Relaxed point defects in HgSnSc2S6 (I41/amd)

Each is one defect in a periodic cell, named by the atoms that it adds and removes. Nearby atoms may have rearranged, and its site needn't be the most stable one. Unless it was free, the lattice is the bulk crystal's, which may come from another functional.

One interstitial Ag atom (AgHg8S48Sc16Sn8), relaxed in r2SCAN+rVV10 with the lattice free:
81
Lattice="7.5987 7.5987 0 7.5994 -7.5994 0 -11.3991 11.3991 -16.0593" pbc="T T T"
S -5.567 5.698 -15.991
S -2.03 5.693 -15.991
Sn -3.798 11.392 -16.029
S -5.572 13.296 -15.991
S -2.026 13.293 -15.991
Sn -3.8 15.197 -16.029
Hg -7.599 9.495 -14.597
Hg 0.001 9.495 -14.587
S -3.799 3.88 -13.56
S -3.799 7.51 -13.56
S -3.801 11.482 -13.513
S -3.797 15.107 -13.513
Sc -5.6 5.696 -13.352
Sc -1.997 5.694 -13.352
S -0.001 4.011 -13.325
S -0.002 7.372 -13.333
S 0.003 11.617 -13.333
Sc -5.601 13.295 -13.347
Sc -1.998 13.293 -13.347
S 0.002 14.979 -13.325
Sc 0 3.697 -10.797
S -1.684 5.694 -10.824
S 1.678 5.693 -10.816
Sc -7.598 7.694 -10.797
Sc 0.002 7.693 -10.802
Sc 0 11.296 -10.802
S -1.677 13.297 -10.816
S 1.685 13.296 -10.824
S -1.814 1.896 -10.589
S 1.816 1.896 -10.589
S -1.812 9.493 -10.636
S 1.813 9.497 -10.636
Hg -3.799 5.695 -9.552
Hg 3.8 5.695 -9.562
S 0.003 0.127 -8.157
S -0.001 3.664 -8.157
S 0.002 7.722 -8.158
S -0.001 11.268 -8.158
Sn 1.905 1.897 -8.069
Sn -1.902 9.495 -8.12
Sn 1.903 9.494 -8.12
Sn 5.696 9.494 -8.069
S 3.8 0.12 -7.966
S 3.796 3.673 -7.966
S 3.804 7.717 -7.966
S 3.8 11.27 -7.966
Hg 0.001 5.678 -6.608
Hg 7.6 5.712 -6.608
S 1.973 1.895 -5.54
S 5.557 1.895 -5.535
S 2.044 9.495 -5.535
S 5.627 9.495 -5.54
S 2.102 -1.925 -5.29
S 5.499 -1.883 -5.29
Sc 3.754 0.067 -5.333
Sc 3.753 3.723 -5.335
S 2.101 5.716 -5.289
S 5.5 5.674 -5.289
Sc 3.847 7.667 -5.335
Sc 3.846 11.323 -5.333
Ag 7.6 1.895 -4.045
S 3.78 -3.603 -2.799
Sc 5.772 -1.95 -2.757
S 3.821 -0.206 -2.799
S 3.821 3.996 -2.8
Sc 1.828 5.648 -2.755
Sc 5.772 5.742 -2.755
Sc 9.428 5.741 -2.757
S 3.779 7.394 -2.8
S 7.6 -0.148 -2.554
S 7.6 3.939 -2.554
S 7.6 -3.731 -2.55
S 7.6 7.522 -2.55
Hg 3.783 1.895 -1.481
Hg 11.417 1.895 -1.481
S 5.824 -1.905 -0.124
S 9.377 -1.908 -0.123
S 5.823 5.699 -0.123
S 9.376 5.695 -0.124
Sn 7.601 -3.8 -0.02
Sn 7.599 7.59 -0.02
